Relaxed point defects in Hf2Ta4C5 (C2)

Each is one defect in a periodic cell, named by the atoms that it adds and removes. Nearby atoms may have rearranged, and its site needn't be the most stable one. Unless it was free, the lattice is the bulk crystal's, which may come from another functional.

Cu in place of one Hf atom (C30CuHf11Ta24), relaxed in r2SCAN:
66
Lattice="0 9.5241 0 -8.3136 -4.762 0.0343 -3.7546 0 10.4232" pbc="T T T"
C -5.549 1.536 0.029
C -0.007 1.547 0.007
C -2.76 3.185 0.021
Cu -7.288 -1.704 1.279
Ta -1.762 1.71 1.332
Hf -4.591 3.098 1.321
Ta -4.619 6.457 1.326
Hf -1.825 7.865 1.297
Ta -4.791 -0.026 1.426
Ta -7.347 1.682 1.364
Ta -1.974 4.742 1.415
Ta -7.51 4.789 1.421
C -3.725 -1.585 2.605
C -0.934 0.043 2.594
C -6.49 0.054 2.633
C -3.717 1.563 2.621
C -6.483 3.18 2.631
C -0.941 3.199 2.593
C -3.712 4.792 2.617
C -6.486 6.299 2.648
C -0.937 6.332 2.597
Ta -8.204 -0.014 3.82
Ta -2.664 -0.004 3.809
Ta -5.431 4.73 3.836
Ta -8.374 -3.043 3.869
Hf -5.63 -1.667 3.885
Ta -5.61 1.7 3.938
Hf -8.368 3.108 3.939
Hf -2.839 3.097 3.935
Ta -2.853 6.461 3.887
C -10.189 -3.225 5.244
C -7.423 -1.576 5.224
C -7.423 1.549 5.235
C -4.641 3.186 5.24
C -4.653 6.313 5.217
C -1.882 7.945 5.206
Hf -9.242 -1.666 6.537
Hf -6.469 3.112 6.537
Ta -6.447 6.458 6.54
Hf -3.702 7.868 6.507
Ta -6.631 -0.006 6.614
Ta -9.221 1.686 6.56
Ta -3.684 1.687 6.556
Ta -9.406 4.752 6.63
Ta -3.853 4.751 6.612
C -5.591 -1.591 7.819
C -8.362 0.03 7.84
C -5.587 1.576 7.843
C -8.359 3.171 7.844
C -5.586 4.792 7.831
C -8.354 6.331 7.837
C -2.815 6.334 7.812
C -11.13 -4.734 7.861
C -11.127 -1.586 7.876
Ta -4.558 -0.037 9.016
Ta -7.322 4.752 9.047
Hf -7.462 -1.655 9.129
Ta -10.081 -0.026 9.073
Ta -7.487 1.692 9.126
Ta -4.711 6.429 9.117
Ta -10.272 -3.074 9.176
Hf -10.247 3.105 9.159
Hf -4.679 3.106 9.169
C -9.311 -1.567 10.443
C -6.539 6.307 10.433
C -3.756 7.946 10.422

Cu in place of one Ta atom (C30CuHf12Ta23), relaxed in r2SCAN:
66
Lattice="0 9.5241 0 -8.3136 -4.762 0.0343 -3.7546 0 10.4232" pbc="T T T"
C -8.313 -3.217 0.034
C -5.547 -1.574 0.024
C -2.778 3.176 0.012
C -2.762 6.301 0.021
Hf -7.367 -1.64 1.333
Ta -1.807 1.689 1.319
Cu -7.275 1.763 1.284
Hf -4.628 3.086 1.3
Ta -4.579 6.451 1.344
Hf -1.8 7.838 1.321
Ta -4.777 -0.001 1.427
Ta -7.521 4.724 1.419
Ta -1.985 4.758 1.434
C -3.718 -1.588 2.621
C -6.477 0.006 2.647
C -0.941 0.012 2.596
C -3.722 1.565 2.608
C -0.944 3.173 2.601
C -3.724 4.789 2.624
C -6.486 6.325 2.632
C -6.469 3.213 2.675
C -1.022 6.289 2.663
Ta -8.203 -0.012 3.825
Ta -2.668 -0.017 3.815
Ta -5.436 4.772 3.845
Ta -8.391 -3.079 3.916
Hf -5.598 -1.673 3.947
Ta -5.643 1.704 3.866
Hf -8.374 3.068 3.907
Hf -2.839 3.092 3.91
Ta -2.875 6.457 3.929
C -7.423 -1.587 5.233
C -7.424 1.538 5.226
C -1.881 1.543 5.206
C -10.189 3.187 5.248
C -4.657 3.184 5.216
C -4.652 6.311 5.246
Hf -9.238 -1.653 6.533
Ta -3.685 1.691 6.522
Hf -6.47 3.105 6.512
Hf -3.697 7.876 6.534
Ta -6.626 -0.015 6.606
Ta -9.222 1.696 6.565
Ta -9.398 4.752 6.627
Ta -3.853 4.755 6.614
Ta -6.456 6.445 6.555
C -11.126 -1.597 7.846
C -8.35 0.024 7.829
C -5.579 1.581 7.809
C -8.356 3.176 7.838
C -5.587 4.796 7.831
C -8.357 6.336 7.845
C -5.588 7.933 7.836
C -11.122 -4.727 7.86
C -11.126 1.565 7.877
Ta -4.557 0.025 9.006
Ta -7.318 4.75 9.048
Ta -10.26 -3.076 9.135
Hf -7.47 -1.661 9.148
Ta -10.056 0.001 9.063
Ta -7.449 1.688 9.083
Hf -4.69 3.134 9.138
Ta -4.705 6.473 9.143
Hf -10.248 3.093 9.188
C -9.235 1.51 10.399
C -3.777 7.961 10.41

Cu in place of one C atom (C29CuHf12Ta24), relaxed in r2SCAN:
66
Lattice="0 9.5241 0 -8.3136 -4.762 0.0343 -3.7546 0 10.4232" pbc="T T T"
C -8.309 3.175 0.033
Ta -1.897 1.535 1.206
Hf -7.283 -1.659 1.268
Hf -4.595 3.111 1.319
Ta -2.06 4.848 1.297
Ta -4.589 6.449 1.338
Hf -1.825 7.881 1.298
Ta -4.732 -0.004 1.401
Ta -7.35 1.679 1.351
Ta -7.529 4.758 1.425
C -6.463 0.04 2.634
C -0.939 0.032 2.606
C -3.721 1.563 2.622
C -6.478 3.164 2.619
Cu -0.939 3.207 2.606
C -3.728 4.802 2.612
C -6.47 6.325 2.624
C -0.939 6.339 2.606
C -3.713 7.926 2.627
Ta -2.662 -0.004 3.821
Ta -5.459 4.758 3.845
Hf -5.596 -1.651 3.927
Ta -8.13 0.086 3.949
Ta -5.602 1.687 3.907
Hf -8.366 3.119 3.947
Ta -2.841 6.441 3.895
Ta -8.294 -3.227 4.04
Hf -2.908 3.103 3.977
C -4.662 3.176 5.237
C -4.635 6.311 5.225
C -1.882 7.937 5.213
C -10.193 -3.227 5.253
C -7.4 -1.578 5.25
C -7.392 1.575 5.263
Hf -9.243 -1.646 6.513
Hf -6.467 3.116 6.54
Ta -6.451 6.44 6.546
Hf -3.696 7.869 6.514
Ta -6.61 -0.01 6.639
Ta -9.231 1.686 6.559
Ta -3.689 1.677 6.559
Ta -9.392 4.753 6.642
Ta -3.853 4.753 6.619
C -8.359 0.034 7.833
C -2.816 0.026 7.817
C -5.585 1.58 7.832
C -8.36 3.172 7.843
C -2.816 3.168 7.817
C -5.586 4.796 7.836
C -8.36 6.342 7.837
C -2.816 6.335 7.817
C -5.585 7.934 7.826
Ta -4.553 -0.009 9.027
Ta -7.335 4.752 9.03
Ta -10.257 -3.085 9.11
Hf -7.479 -1.646 9.13
Ta -10.093 -0.009 9.05
Ta -7.495 1.678 9.123
Ta -4.714 6.448 9.11
Hf -10.249 3.107 9.155
Hf -4.703 3.116 9.156
C -9.283 -1.586 10.432
C -9.311 1.549 10.444
C -3.753 1.535 10.416
C -6.546 3.184 10.419
C -6.553 6.337 10.406
